Relaxed point defects in Ru2B3 (P63/mmc)

Each is one defect in a periodic cell, named by the atoms that it adds and removes. Nearby atoms may have rearranged, and its site needn't be the most stable one. Unless it was free, the lattice is the bulk crystal's, which may come from another functional.

Ni in place of one Ru atom (B54NiRu35), relaxed in r2SCAN:
90
Lattice="-8.7292 0 0 4.3646 -7.5597 0 0 0 12.758" pbc="T T T"
B -4.365 -5.88 0.385
B -1.455 -5.881 0.388
B 1.455 -5.881 0.388
B -5.818 -3.359 0.388
B -2.911 -3.359 0.388
B 0 -3.36 0.393
B -7.273 -0.839 0.388
B -4.365 -0.84 0.386
B -1.456 -0.839 0.388
Ru -2.908 -6.721 1.789
Ru 0 -6.72 1.786
Ru 2.908 -6.721 1.789
Ru -4.365 -4.198 1.789
Ru -1.456 -4.201 1.788
Ru 1.456 -4.201 1.788
Ru -5.819 -1.68 1.786
Ru -2.91 -1.68 1.786
Ru 0 -1.679 1.788
B -4.365 -5.88 3.177
B -1.456 -5.883 3.195
B 1.456 -5.883 3.195
B -5.817 -3.359 3.195
B -2.913 -3.359 3.195
B 0 -3.36 3.195
B -7.272 -0.838 3.195
B -4.365 -0.84 3.196
B -1.457 -0.838 3.195
Ru -2.918 -6.715 4.601
Ru 0 -6.719 4.597
Ru 2.918 -6.715 4.601
Ru -4.365 -4.209 4.601
Ru -1.457 -4.201 4.598
Ru 1.457 -4.201 4.598
Ru -5.82 -1.68 4.597
Ru -2.909 -1.68 4.597
Ru 0 -1.678 4.598
B -4.365 -5.88 6.005
B -1.461 -5.882 5.997
B 1.461 -5.882 5.997
B -5.815 -3.364 5.997
B -2.914 -3.364 5.997
B 0 -3.36 5.993
B -7.276 -0.834 5.997
B -4.365 -0.84 5.993
B -1.453 -0.834 5.997
B -2.935 -6.705 6.789
B 0 -6.72 6.778
B 2.935 -6.705 6.789
B -4.365 -4.229 6.789
B -1.457 -4.201 6.779
B 1.457 -4.201 6.779
B -5.82 -1.68 6.778
B -2.91 -1.68 6.778
B 0 -1.678 6.779
Ni -4.365 -5.88 8.069
Ru -1.463 -5.876 8.169
Ru 1.463 -5.876 8.169
Ru -5.819 -3.369 8.169
Ru -2.91 -3.369 8.169
Ru 0 -3.36 8.168
Ru -7.282 -0.835 8.169
Ru -4.365 -0.84 8.165
Ru -1.447 -0.835 8.169
B -2.954 -6.694 9.539
B 2.954 -6.694 9.539
B -4.365 -4.25 9.539
B 0 -6.717 9.565
B -1.458 -4.202 9.566
B 1.458 -4.202 9.566
B -5.821 -1.681 9.565
B -2.908 -1.681 9.565
B 0 -1.676 9.566
Ru -4.365 -5.88 10.953
Ru -1.461 -5.88 10.966
Ru 1.461 -5.88 10.966
Ru -5.816 -3.365 10.966
Ru -2.913 -3.365 10.966
Ru 0 -3.36 10.973
Ru -7.277 -0.834 10.966
Ru -4.365 -0.84 10.967
Ru -1.452 -0.834 10.966
B -2.909 -6.72 12.367
B 0 -6.718 12.359
B 2.909 -6.72 12.367
B -4.365 -4.199 12.367
B -1.457 -4.201 12.364
B 1.457 -4.201 12.364
B -5.821 -1.681 12.359
B -2.908 -1.681 12.359
B 0 -1.678 12.364
